Relaxed structures: Pnna BiNbO4(010) on Cmcm Ta3N5(001)

2 cells of BiNbO4(010) on 3 of Ta3N5(001), with [10-1] along [310]; the film is strained by +2.8% and +2.3% in the plane and −1.7% along its normal. The learned potential PET-MAD placed the film on the substrate, for up to three pairs of terminations. DFT then relaxed up to 6 Å on each side of the interface, with the rest of the substrate held and the rest of the film rigid, and the same atoms of each slab alone.

The interface (16 Bi, 75 N, 16 Nb, 64 O and 45 Ta atoms), relaxed in r2SCAN+rVV10:
216
Lattice="5.811 5.1202 0 -5.811 5.1202 0 0 0 61.44" pbc="T T F"
N -1.94 2.02 6.894
N 1.934 2.02 6.894
N -0.003 7.14 6.894
Ta -0.003 1.461 7.16
Ta -1.94 6.581 7.16
Ta 1.934 6.581 7.16
N -1.939 4.817 7.616
N 1.935 4.817 7.616
N -0.002 9.937 7.616
Ta -1.938 3.241 8.719
Ta 1.936 3.241 8.719
Ta -0.001 8.361 8.719
N -0.001 2.507 8.829
N -1.938 7.627 8.829
N 1.936 7.627 8.829
N -1.935 4.658 10.227
N 1.939 4.658 10.227
N 0.002 9.778 10.227
N -1.938 1.987 10.631
N 1.937 1.987 10.631
N -0.001 7.107 10.631
Ta 0.002 1.381 10.829
Ta -1.935 6.501 10.829
Ta 1.939 6.501 10.829
Ta -1.937 3.752 12.041
Ta 1.937 3.752 12.041
Ta 0 8.872 12.041
N 0 3.158 12.181
N -1.937 8.278 12.181
N 1.937 8.278 12.181
N 0 0.482 12.649
N -1.937 5.602 12.649
N 1.937 5.602 12.649
Ta 0 2.016 13.992
N -1.937 2.694 13.992
N 1.937 2.694 13.992
Ta -1.937 7.136 13.992
Ta 1.937 7.136 13.992
N 0 7.814 13.992
N 0 0.482 15.336
N -1.937 5.602 15.336
N 1.937 5.602 15.336
N 0 3.158 15.804
N -1.937 8.278 15.804
N 1.937 8.278 15.804
Ta -1.937 3.752 15.944
Ta 1.937 3.752 15.944
Ta 0 8.872 15.944
Ta 0 1.369 17.177
Ta -1.937 6.489 17.177
Ta 1.937 6.489 17.177
N -1.937 1.963 17.317
N 1.937 1.963 17.317
N 0 7.083 17.317
N -1.937 4.639 17.785
N 1.937 4.639 17.785
N 0 9.759 17.785
N 0 2.426 19.128
Ta -1.937 3.104 19.128
Ta 1.937 3.104 19.128
N -1.937 7.547 19.128
N 1.937 7.547 19.128
Ta 0 8.224 19.128
N -1.937 4.639 20.472
N 1.937 4.639 20.472
N 0 9.759 20.472
N -1.937 1.963 20.94
N 1.937 1.963 20.94
N 0 7.083 20.94
Ta 0 1.369 21.08
Ta -1.937 6.489 21.08
Ta 1.937 6.489 21.08
Ta -1.937 3.752 22.313
Ta 1.937 3.752 22.313
Ta 0 8.872 22.313
N 0 3.158 22.453
N -1.937 8.278 22.453
N 1.937 8.278 22.453
N 0 0.482 22.921
N -1.937 5.602 22.921
N 1.937 5.602 22.921
Ta 0 2.016 24.265
N -1.937 2.694 24.265
N 1.937 2.694 24.265
Ta -1.937 7.136 24.265
Ta 1.937 7.136 24.265
N 0 7.814 24.265
N 0 0.482 25.608
N -1.937 5.602 25.608
N 1.937 5.602 25.608
N 0 3.158 26.076
N -1.937 8.278 26.076
N 1.937 8.278 26.076
Ta -1.937 3.752 26.216
Ta 1.937 3.752 26.216
Ta 0 8.872 26.216
Ta 0 1.361 27.449
Ta -1.917 6.492 27.43
Ta 1.917 6.49 27.434
N -1.952 1.962 27.602
N 1.949 1.962 27.608
N 0.002 7.094 27.616
N -1.901 4.638 28.043
N 0.008 9.758 28.024
N 1.893 4.645 28.052
N -0.007 2.431 29.366
Ta -1.877 3.102 29.4
Ta 1.853 3.108 29.403
N -1.949 7.581 29.431
N 1.957 7.547 29.471
Ta 0.011 8.293 29.485
N -1.96 4.736 30.643
N 0.002 9.876 30.602
N 1.954 4.742 30.704
Ta -1.909 6.503 31.166
Ta 1.881 6.499 31.248
N -1.849 2.072 31.303
N 1.876 2.102 31.258
N -0.009 7.083 31.259
Ta 0.027 1.214 31.495
Bi 2.901 3.893 32.638
Bi -2.328 3.865 32.726
O -2.427 6.29 33.138
O -0.037 0.327 33.249
O -0.314 4.565 33.172
O 2.413 6.066 33.207
O 1.699 3.177 34.32
O -1.453 2.755 34.522
O -1.327 8.184 34.49
O 1.522 8.275 34.466
Nb 0.105 9.363 34.843
Nb 0.18 4.277 34.954
Nb -2.735 6.694 35.047
Nb 2.991 6.703 35.068
O -4.29 5.748 35.509
O -1.468 5.399 35.586
O 4.166 5.407 35.618
O 1.293 5.646 35.65
O -0.098 3.396 36.705
O -2.906 7.631 36.778
O 2.817 7.603 36.809
O 0.01 8.745 36.796
Bi 0.894 1.924 37.873
Bi -2.044 4.131 37.877
Bi 3.767 4.131 37.877
Bi 0.894 7.045 37.873
O -1.054 2.595 39.012
O 1.852 3.481 39.011
O -1.054 7.715 39.012
O 1.852 8.601 39.011
O 0.223 0.477 40.078
O -2.672 5.586 40.089
O 0.223 5.597 40.078
O 3.139 5.586 40.089
Nb -1.521 1.769 40.743
Nb -4.427 4.33 40.745
Nb 1.384 4.33 40.745
Nb -1.521 6.889 40.743
O -2.689 3.027 41.413
O 0.233 3.028 41.398
O 3.122 3.027 41.413
O 0.233 8.149 41.398
O -3.961 5.151 42.479
O 1.85 5.151 42.479
O -1.051 6.042 42.478
O 4.76 6.042 42.478
Bi 0.864 1.572 43.61
Bi -2.01 4.485 43.617
Bi 3.801 4.485 43.617
Bi 0.864 6.692 43.61
O -0.092 5.138 44.746
O 5.719 5.138 44.746
O -2.997 6.026 44.748
O 2.814 6.026 44.748
O -1.384 3.033 45.823
O 1.537 3.026 45.822
O 1.537 8.146 45.822
O -1.384 8.154 45.823
Nb 0.372 4.29 46.485
Nb -2.534 6.85 46.48
Nb 3.277 6.85 46.48
Nb 0.372 9.41 46.485
O -4.288 5.592 47.141
O -1.365 5.59 47.143
O 1.523 5.592 47.141
O 4.446 5.59 47.143
O 2.813 2.574 48.221
O -0.093 3.464 48.216
O 2.813 7.694 48.221
O -0.093 8.585 48.216
Bi 0.894 1.924 49.351
Bi -2.044 4.131 49.355
Bi 3.767 4.131 49.355
Bi 0.894 7.045 49.351
O -3.981 3.529 50.411
O 1.83 3.529 50.411
O -1.086 2.589 50.522
O -1.086 7.709 50.522
O 0.14 0.407 51.525
O 0.14 5.527 51.525
O -2.724 5.55 51.552
O 3.087 5.55 51.552
Nb -4.345 4.445 52.167
Nb 1.467 4.445 52.167
Nb -1.569 1.764 52.272
Nb -1.569 6.884 52.272
O -2.798 2.976 52.828
O 0.329 2.955 52.785
O 3.013 2.976 52.828
O 0.329 8.076 52.785
O -4.14 5.277 53.89
O 1.671 5.277 53.89
O -1.035 1.152 54.024
O -1.035 6.273 54.024
Bi 0.822 1.913 54.548
Bi 0.822 7.033 54.548

The strained slab of Pnna BiNbO4(010) alone (16 Bi, 16 Nb and 64 O atoms), relaxed in r2SCAN+rVV10:
96
Lattice="5.811 5.1202 0 -5.811 5.1202 0 0 0 35.84" pbc="T T F"
Bi -2.182 4.052 7.1
Bi 3.628 4.051 7.1
O -0.249 4.856 7.535
O -0.25 9.976 7.535
O -2.892 5.921 7.636
O 2.918 5.921 7.636
O 1.771 3.216 8.595
O 1.771 8.337 8.596
O -1.421 2.998 8.781
O -1.422 8.118 8.781
Nb 0.383 4.28 9.223
Nb 0.383 9.4 9.223
Nb -2.645 6.689 9.379
Nb 3.166 6.69 9.379
O -4.339 5.691 9.945
O 1.473 5.69 9.945
O -1.365 5.55 10.002
O 4.446 5.55 10.002
O -0.039 3.437 10.982
O -0.039 8.558 10.982
O 2.817 2.513 11.111
O 2.817 7.634 11.111
Bi 0.888 1.899 12.177
Bi -2.05 4.106 12.18
Bi 3.761 4.106 12.18
Bi 0.888 7.019 12.177
O -1.06 2.57 13.315
O 1.846 3.456 13.314
O -1.06 7.69 13.315
O 1.846 8.576 13.314
O 0.216 0.452 14.381
O -2.678 5.56 14.392
O 0.216 5.572 14.381
O 3.133 5.56 14.392
Nb -1.527 1.744 15.046
Nb -4.433 4.305 15.048
Nb 1.378 4.305 15.048
Nb -1.527 6.864 15.046
O -2.695 3.002 15.716
O 0.226 3.003 15.701
O 3.116 3.002 15.716
O 0.226 8.123 15.701
O -3.967 5.125 16.782
O 1.844 5.125 16.782
O -1.057 6.017 16.781
O 4.754 6.017 16.781
Bi 0.858 1.547 17.913
Bi -2.017 4.46 17.92
Bi 3.795 4.46 17.92
Bi 0.858 6.667 17.913
O -0.099 5.112 19.049
O 5.713 5.112 19.049
O -3.003 6 19.051
O 2.808 6 19.051
O -1.39 3.008 20.126
O 1.531 3.001 20.125
O -1.39 8.128 20.126
O 1.531 8.121 20.125
Nb 0.366 4.265 20.788
Nb -2.54 6.825 20.783
Nb 3.271 6.825 20.783
Nb 0.366 9.385 20.788
O -4.294 5.567 21.444
O -1.372 5.565 21.446
O 1.517 5.567 21.444
O 4.439 5.565 21.446
O 2.807 2.549 22.524
O -0.099 3.439 22.519
O 2.807 7.669 22.524
O -0.099 8.559 22.519
Bi 0.888 1.899 23.654
Bi -2.05 4.106 23.657
Bi 3.761 4.106 23.657
Bi 0.888 7.019 23.654
O 1.824 3.504 24.714
O 1.824 8.624 24.714
O -1.092 2.564 24.825
O -1.092 7.684 24.825
O 0.134 0.382 25.828
O 0.134 5.502 25.828
O -2.73 5.525 25.855
O 3.081 5.525 25.855
Nb -4.351 4.42 26.471
Nb 1.46 4.42 26.471
Nb -1.576 1.739 26.575
Nb -1.576 6.859 26.575
O 0.323 2.93 27.088
O -2.804 2.951 27.131
O 3.007 2.951 27.131
O 0.322 8.05 27.088
O -4.146 5.252 28.193
O 1.665 5.252 28.193
O -1.041 1.127 28.327
O -1.041 6.247 28.327
Bi 0.816 1.887 28.851
Bi 0.816 7.008 28.851
